Relaxed structures: Fm-3m Co2MnSi(110) on C2/c Ba2ZnO3(001)

3 cells of Co2MnSi(110) on 2 of Ba2ZnO3(001), with [001] along [100]; the film is strained by +4.1% and −4.2% in the plane and +0.0% along its normal. The learned potential PET-MAD placed the film on the substrate, for up to three pairs of terminations. DFT then relaxed up to 6 Å on each side of the interface, with the rest of the substrate held and the rest of the film rigid, and the same atoms of each slab alone.

The interface (24 Ba, 36 Co, 18 Mn, 36 O, 18 Si and 12 Zn atoms), relaxed in r2SCAN+rVV10:
144
Lattice="5.8028 0 0 0 11.3282 0 0 0 43.2" pbc="T T F"
O 0.705 4.355 6.875
O 3.606 10.02 6.875
Ba 3.178 4.28 7.19
Ba 0.277 9.944 7.19
O 2.915 1.947 8.038
O 0.014 7.611 8.038
Zn 3.253 0.021 8.207
Ba 0.329 2.322 8.249
Zn 0.351 5.685 8.207
Ba 3.23 7.986 8.249
O 2.006 5.615 9.333
O 4.907 11.279 9.333
O 4.865 4.572 9.367
O 1.963 10.236 9.367
Zn 3.605 5.649 10.452
Zn 0.703 11.313 10.452
Ba 3.586 2.306 10.637
Ba 0.684 7.97 10.637
O 0.956 1.919 10.849
O 3.857 7.583 10.849
Ba 0.692 4.479 11.559
Ba 3.593 10.143 11.559
O 3.439 4.546 12.094
O 0.537 10.21 12.094
O 3.748 1.118 12.956
O 0.846 6.782 12.956
Ba 0.7 1.177 13.468
Ba 3.602 6.841 13.468
O 0.402 3.725 14.191
O 3.303 9.389 14.191
Ba 3.605 3.339 14.439
Ba 0.704 9.003 14.439
Zn 0.693 5.641 14.571
Zn 3.594 11.305 14.571
O 2.332 1.077 15.658
O 2.332 5.631 15.658
O 5.234 6.741 15.658
O 5.234 11.295 15.658
Zn 3.972 5.641 16.745
Zn 1.07 11.305 16.745
Ba 1.06 3.339 16.878
Ba 3.961 9.003 16.878
O 4.263 3.725 17.126
O 1.361 9.389 17.126
Ba 3.964 1.177 17.848
Ba 1.063 6.841 17.848
O 0.917 1.118 18.361
O 3.818 6.782 18.361
O 1.226 4.546 19.223
O 4.127 10.21 19.223
Ba 3.936 4.481 19.752
Ba 1.068 10.147 19.761
O 3.761 1.91 20.438
O 0.84 7.621 20.431
Ba 1.039 2.308 20.625
Ba 3.961 7.979 20.646
Zn 3.967 -0.001 20.867
Zn 1.03 5.707 20.853
O 5.509 4.632 21.907
O 2.617 5.779 22.027
O 2.663 10.267 21.98
O 5.588 11.31 22.033
O 1.838 2.034 23.042
Zn 1.471 0.149 23.115
Zn 4.317 5.815 23.065
O 4.759 7.678 23.107
Ba 4.331 2.253 23.152
Ba 1.453 8.034 23.186
Ba 1.377 4.319 23.927
Ba 4.378 9.987 24.012
O 4.051 4.486 24.501
O 1.425 10.492 24.845
Si 4.066 4.223 26.221
Mn 1.2 0.441 26.43
Mn 1.152 7.902 26.748
Co 2.664 9.809 26.72
Co 2.817 2.357 26.776
Co 5.443 2.393 26.761
Co 5.483 5.999 26.789
Co 2.757 6.122 26.752
Co 5.527 9.824 26.835
Si 4.145 0.441 26.892
Mn 1.265 4.176 26.891
Si 4.149 7.969 26.877
Co 2.621 0.425 28.674
Co 5.624 0.427 28.687
Si 1.222 2.292 28.658
Mn 4.13 2.318 28.74
Si 1.228 6.069 28.719
Mn 4.119 6.058 28.733
Co 2.644 7.963 28.732
Si 1.224 9.864 28.697
Mn 4.096 9.865 28.704
Co 2.682 4.189 28.762
Co 5.584 4.193 28.764
Co 5.585 7.963 28.756
Mn 1.222 0.413 30.672
Si 4.122 0.419 30.657
Co 2.68 2.296 30.675
Co 5.57 2.296 30.676
Mn 1.224 4.188 30.683
Si 4.127 4.187 30.686
Co 2.682 6.082 30.681
Co 5.564 6.081 30.681
Mn 1.221 7.973 30.691
Si 4.118 7.969 30.685
Co 2.684 9.86 30.665
Co 5.551 9.86 30.659
Co 2.672 0.422 32.631
Co 5.574 0.422 32.631
Si 1.222 2.31 32.631
Mn 4.123 2.31 32.631
Co 2.672 4.198 32.631
Co 5.574 4.198 32.631
Si 1.222 6.086 32.631
Mn 4.123 6.086 32.631
Co 2.672 7.974 32.631
Co 5.574 7.974 32.631
Si 1.222 9.862 32.631
Mn 4.123 9.862 32.631
Mn 1.222 0.422 34.602
Si 4.123 0.422 34.602
Co 2.672 2.31 34.602
Co 5.574 2.31 34.602
Mn 1.222 4.198 34.602
Si 4.123 4.198 34.602
Co 2.672 6.086 34.602
Co 5.574 6.086 34.602
Mn 1.222 7.974 34.602
Si 4.123 7.974 34.602
Co 2.672 9.862 34.602
Co 5.574 9.862 34.602
Co 2.672 0.422 36.573
Co 5.574 0.422 36.573
Si 1.222 2.31 36.573
Mn 4.123 2.31 36.573
Co 2.672 4.198 36.573
Co 5.574 4.198 36.573
Si 1.222 6.086 36.573
Mn 4.123 6.086 36.573
Co 2.672 7.974 36.573
Co 5.574 7.974 36.573
Si 1.222 9.862 36.573
Mn 4.123 9.862 36.573

The strained slab of Fm-3m Co2MnSi(110) alone (36 Co, 18 Mn and 18 Si atoms), relaxed in r2SCAN+rVV10:
72
Lattice="5.8028 0 0 0 11.3282 0 0 0 23.04" pbc="T T F"
Mn 1.306 0.593 6.553
Co 2.863 2.481 6.626
Co 5.553 2.481 6.626
Mn 1.306 4.369 6.553
Co 2.863 6.257 6.626
Co 5.553 6.257 6.626
Mn 1.306 8.145 6.553
Co 2.863 10.033 6.626
Co 5.553 10.033 6.626
Si 4.208 0.592 6.734
Si 4.208 4.369 6.734
Si 4.208 8.145 6.734
Si 1.307 2.481 8.535
Si 1.307 6.257 8.535
Si 1.307 10.033 8.535
Co 2.728 0.593 8.597
Co 5.688 0.593 8.597
Mn 4.208 2.481 8.612
Co 2.728 4.369 8.597
Co 5.688 4.369 8.597
Mn 4.208 6.257 8.612
Co 2.728 8.145 8.597
Co 5.688 8.145 8.597
Mn 4.208 10.033 8.612
Co 2.766 2.481 10.548
Co 5.65 2.481 10.548
Co 2.766 6.257 10.548
Co 5.65 6.257 10.548
Co 2.766 10.033 10.548
Co 5.65 10.033 10.548
Mn 1.306 0.592 10.557
Si 4.208 0.592 10.551
Mn 1.306 4.369 10.557
Si 4.208 4.369 10.551
Mn 1.306 8.145 10.557
Si 4.208 8.145 10.551
Co 2.757 0.592 12.505
Co 5.659 0.592 12.505
Si 1.306 2.481 12.505
Mn 4.208 2.481 12.505
Co 2.757 4.369 12.505
Co 5.659 4.369 12.505
Si 1.306 6.257 12.505
Mn 4.208 6.257 12.505
Co 2.757 8.145 12.505
Co 5.659 8.145 12.505
Si 1.306 10.033 12.505
Mn 4.208 10.033 12.505
Mn 1.306 0.592 14.476
Si 4.208 0.592 14.476
Co 2.757 2.481 14.476
Co 5.659 2.481 14.476
Mn 1.306 4.369 14.476
Si 4.208 4.369 14.476
Co 2.757 6.257 14.476
Co 5.659 6.257 14.476
Mn 1.306 8.145 14.476
Si 4.208 8.145 14.476
Co 2.757 10.033 14.476
Co 5.659 10.033 14.476
Co 2.757 0.592 16.447
Co 5.659 0.592 16.447
Si 1.306 2.481 16.447
Mn 4.208 2.481 16.447
Co 2.757 4.369 16.447
Co 5.659 4.369 16.447
Si 1.306 6.257 16.447
Mn 4.208 6.257 16.447
Co 2.757 8.145 16.447
Co 5.659 8.145 16.447
Si 1.306 10.033 16.447
Mn 4.208 10.033 16.447
